Relaxed structures from a DFT study of these cases:
- Ru (P63/mmc)
- pseudomorphic Ru on bare TiN(111), ending in Ti

They can include metastable forms and reference structures, such as a clean host or a free molecule. Learned potentials proposed many of the starting structures, and made any amorphous part.

Whole layers (N3ORuTi4), relaxed in r2SCAN+rVV10 with the first 4 atoms held:
9
Lattice="2.5869 -1.4935 0 0 2.9871 0 0 0 30.2" pbc="T T F"
O 0 0 2
Ti 1.725 0 2.95
N 0.862 1.494 4.169
Ti 0 0 5.389
N 1.725 0 6.612
Ti 0.862 1.494 7.842
N 0 0 9.026
Ti 1.725 0 10.324
Ru 0 0 12.148

Whole layers (N3ORuTi4), relaxed in r2SCAN+rVV10 with the first 4 atoms held:
9
Lattice="2.5869 -1.4935 0 0 2.9871 0 0 0 30.2" pbc="T T F"
O 0 0 2
Ti 1.725 0 2.95
N 0.862 1.494 4.169
Ti 0 0 5.389
N 1.725 0 6.605
Ti 0.862 1.494 7.827
N 0 0 9.062
Ti 1.725 0 10.213
Ru 1.725 0 12.312

Whole layers (N3ORuTi4), relaxed in r2SCAN+rVV10 with the first 4 atoms held:
9
Lattice="2.5869 -1.4935 0 0 2.9871 0 0 0 30.2" pbc="T T F"
O 0 0 2
Ti 1.725 0 2.95
N 0.862 1.494 4.169
Ti 0 0 5.389
N 1.725 0 6.608
Ti 0.863 1.493 7.811
N 0 2.986 9.041
Ti 1.725 -0.001 10.309
Ru 0.866 1.487 12.106

Whole layers (N3ORuTi4), relaxed in PBEsol with the first 4 atoms held:
9
Lattice="2.5869 -1.4935 0 0 2.9871 0 0 0 30.2" pbc="T T F"
O 0 0 2
Ti 1.725 0 2.95
N 0.862 1.494 4.169
Ti 0 0 5.389
N 1.725 0 6.593
Ti 0.862 1.494 7.789
N 0 0 9.015
Ti 1.725 0 10.251
Ru 0.862 1.494 12.063

Whole layers (N3ORuTi4), relaxed in rev-vdW-DF2 with the first 4 atoms held:
9
Lattice="2.5869 -1.4935 0 0 2.9871 0 0 0 30.2" pbc="T T F"
O 0 0 2
Ti 1.725 0 2.95
N 0.862 1.494 4.169
Ti 0 0 5.389
N 1.725 0 6.612
Ti 0.862 1.494 7.823
N 0 0 9.059
Ti 1.725 0 10.305
Ru 0.862 1.494 12.136

Whole layers (N3ORuTi4), relaxed in RPBE with the first 4 atoms held:
9
Lattice="2.5869 -1.4935 0 0 2.9871 0 0 0 30.2" pbc="T T F"
O 0 0 2
Ti 1.725 0 2.95
N 0.862 1.494 4.169
Ti 0 0 5.389
N 1.725 0 6.643
Ti 0.862 1.494 7.879
N 0 0 9.129
Ti 1.725 0 10.393
Ru 0.862 1.494 12.263

Whole layers (N3ORu2Ti4, net moment 1.4 μB), relaxed in r2SCAN+rVV10 with the first 4 atoms held:
10
Lattice="2.5869 -1.4935 0 0 2.9871 0 0 0 30.2" pbc="T T F"
O 0 0 2
Ti 1.725 0 2.95
N 0.862 1.494 4.169
Ti 0 0 5.389
N 1.725 0 6.617
Ti 0.862 1.494 7.843
N 0 0 9.077
Ti 1.724 0 10.225
Ru 0.863 1.495 12.387
Ru 0 0.001 14.293

Whole layers (N3ORu2Ti4), relaxed in r2SCAN+rVV10 with the first 4 atoms held:
10
Lattice="2.5869 -1.4935 0 0 2.9871 0 0 0 30.2" pbc="T T F"
O 0 0 2
Ti 1.725 0 2.95
N 0.862 1.494 4.169
Ti 0 0 5.389
N 1.725 0 6.618
Ti 0.862 1.494 7.843
N 0 0 9.067
Ti 1.724 -0.001 10.24
Ru 0.864 1.497 12.338
Ru 1.726 0.003 14.222

Whole layers (N3ORu2Ti4), relaxed in r2SCAN+rVV10 with the first 4 atoms held:
10
Lattice="2.5869 -1.4935 0 0 2.9871 0 0 0 30.2" pbc="T T F"
O 0 0 2
Ti 1.725 0 2.95
N 0.862 1.494 4.169
Ti 0 0 5.389
N 1.725 0 6.624
Ti 0.862 1.494 7.877
N 0 0 9.056
Ti 1.725 0 10.247
Ru 2.586 -1.492 12.391
Ru 1.724 0.001 14.265

Whole layers (N3ORu2Ti4, net moment 1.1 μB), relaxed in r2SCAN+rVV10 with the first 4 atoms held:
10
Lattice="2.5869 -1.4935 0 0 2.9871 0 0 0 30.2" pbc="T T F"
O 0 0 2
Ti 1.725 0 2.95
N 0.862 1.494 4.169
Ti 0 0 5.389
N 1.725 -0.001 6.621
Ti 0.867 1.486 7.866
N 0 0 9.058
Ti 1.724 0.002 10.236
Ru 2.359 -1.098 12.427
Ru 0.68 1.809 14.327

Whole layers (N3ORu2Ti4), relaxed in PBEsol with the first 4 atoms held:
10
Lattice="2.5869 -1.4935 0 0 2.9871 0 0 0 30.2" pbc="T T F"
O 0 0 2
Ti 1.725 0 2.95
N 0.862 1.494 4.169
Ti 0 0 5.389
N 1.725 0 6.606
Ti 0.862 1.494 7.822
N 0 0 9.041
Ti 1.724 0 10.186
Ru 0.864 1.491 12.304
Ru 1.726 -0.002 14.173

Whole layers (N3ORu2Ti4), relaxed in rev-vdW-DF2 with the first 4 atoms held:
10
Lattice="2.5869 -1.4935 0 0 2.9871 0 0 0 30.2" pbc="T T F"
O 0 0 2
Ti 1.725 0 2.95
N 0.862 1.494 4.169
Ti 0 0 5.389
N 1.725 0 6.624
Ti 0.862 1.494 7.852
N 0 0 9.082
Ti 1.724 0 10.245
Ru 0.864 1.491 12.369
Ru 1.726 -0.002 14.269

Whole layers (N3ORu2Ti4), relaxed in RPBE with the first 4 atoms held:
10
Lattice="2.5869 -1.4935 0 0 2.9871 0 0 0 30.2" pbc="T T F"
O 0 0 2
Ti 1.725 0 2.95
N 0.862 1.494 4.169
Ti 0 0 5.389
N 1.725 0 6.655
Ti 0.862 1.494 7.902
N 0 0 9.149
Ti 1.724 0 10.331
Ru 0.864 1.491 12.505
Ru 1.726 -0.002 14.433

Whole layers (N3ORu3Ti4, net moment 1.2 μB), relaxed in r2SCAN+rVV10 with the first 4 atoms held:
11
Lattice="2.5869 -1.4935 0 0 2.9871 0 0 0 30.2" pbc="T T F"
O 0 0 2
Ti 1.725 0 2.95
N 0.862 1.494 4.169
Ti 0 0 5.389
N 1.725 0 6.614
Ti 0.871 1.494 7.821
N 2.586 1.494 9.052
Ti 1.668 0 10.271
Ru 1.177 1.494 12.234
Ru 2.059 0.001 14.347
Ru 0.317 0.001 16.242

Whole layers (N3ORu3Ti4), relaxed in r2SCAN+rVV10 with the first 4 atoms held:
11
Lattice="2.5869 -1.4935 0 0 2.9871 0 0 0 30.2" pbc="T T F"
O 0 0 2
Ti 1.725 0 2.95
N 0.862 1.494 4.169
Ti 0 0 5.389
N 1.724 0 6.614
Ti 0.86 1.497 7.831
N 0 0 9.065
Ti 1.734 -0.015 10.264
Ru 0.823 1.56 12.245
Ru 2.556 -1.443 14.398
Ru 1.689 0.058 16.279

Whole layers (N3ORu3Ti4, net moment 1.7 μB), relaxed in r2SCAN+rVV10 with the first 4 atoms held:
11
Lattice="2.5869 -1.4935 0 0 2.9871 0 0 0 30.2" pbc="T T F"
O 0 0 2
Ti 1.725 0 2.95
N 0.862 1.494 4.169
Ti 0 0 5.389
N 1.724 0 6.615
Ti 0.862 1.494 7.835
N 0 0 9.07
Ti 1.724 0 10.258
Ru 0.861 1.495 12.27
Ru 0 0 14.38
Ru 1.724 0 16.274

Whole layers (N3ORu3Ti4), relaxed in r2SCAN+rVV10 with the first 4 atoms held:
11
Lattice="2.5869 -1.4935 0 0 2.9871 0 0 0 30.2" pbc="T T F"
O 0 0 2
Ti 1.725 0 2.95
N 0.862 1.494 4.169
Ti 0 0 5.389
N 1.724 0 6.617
Ti 0.862 1.493 7.842
N 2.587 1.493 9.075
Ti 1.724 0 10.239
Ru 0.855 1.495 12.321
Ru 2.58 1.493 14.358
Ru 0.855 1.492 16.205

Whole layers (N3ORu3Ti4, net moment 1.2 μB), relaxed in r2SCAN+rVV10 with the first 4 atoms held:
11
Lattice="2.5869 -1.4935 0 0 2.9871 0 0 0 30.2" pbc="T T F"
O 0 0 2
Ti 1.725 0 2.95
N 0.862 1.494 4.169
Ti 0 0 5.389
N 1.724 0 6.614
Ti 0.858 1.502 7.821
N 0 0 9.052
Ti 1.753 -0.049 10.272
Ru 0.704 1.767 12.234
Ru 1.558 0.291 14.347
Ru 2.429 -1.215 16.242

Whole layers (N3ORu3Ti4), relaxed in r2SCAN+rVV10 with the first 4 atoms held:
11
Lattice="2.5869 -1.4935 0 0 2.9871 0 0 0 30.2" pbc="T T F"
O 0 0 2
Ti 1.725 0 2.95
N 0.862 1.494 4.169
Ti 0 0 5.389
N 1.724 0 6.617
Ti 0.862 1.494 7.842
N 0 0 9.068
Ti 1.724 0 10.236
Ru 0.86 1.494 12.322
Ru 1.722 0 14.327
Ru 0.86 1.494 16.186

Whole layers (N3ORu3Ti4), relaxed in PBEsol with the first 4 atoms held:
11
Lattice="2.5869 -1.4935 0 0 2.9871 0 0 0 30.2" pbc="T T F"
O 0 0 2
Ti 1.725 0 2.95
N 0.862 1.494 4.169
Ti 0 0 5.389
N 1.725 0 6.604
Ti 0.862 1.494 7.821
N 0 0 9.042
Ti 1.724 0 10.183
Ru 0.863 1.493 12.29
Ru 1.725 -0.001 14.277
Ru 0.863 1.493 16.132

Whole layers (N3ORu3Ti4), relaxed in rev-vdW-DF2 with the first 4 atoms held:
11
Lattice="2.5869 -1.4935 0 0 2.9871 0 0 0 30.2" pbc="T T F"
O 0 0 2
Ti 1.725 0 2.95
N 0.862 1.494 4.169
Ti 0 0 5.389
N 1.725 0 6.622
Ti 0.862 1.494 7.851
N 0 0 9.082
Ti 1.724 0 10.242
Ru 0.863 1.493 12.352
Ru 1.725 -0.001 14.372
Ru 0.863 1.493 16.254

Whole layers (N3ORu3Ti4), relaxed in RPBE with the first 4 atoms held:
11
Lattice="2.5869 -1.4935 0 0 2.9871 0 0 0 30.2" pbc="T T F"
O 0 0 2
Ti 1.725 0 2.95
N 0.862 1.494 4.169
Ti 0 0 5.389
N 1.725 0 6.653
Ti 0.862 1.494 7.903
N 0 0 9.15
Ti 1.724 0 10.329
Ru 0.863 1.493 12.488
Ru 1.725 -0.001 14.54
Ru 0.863 1.493 16.454
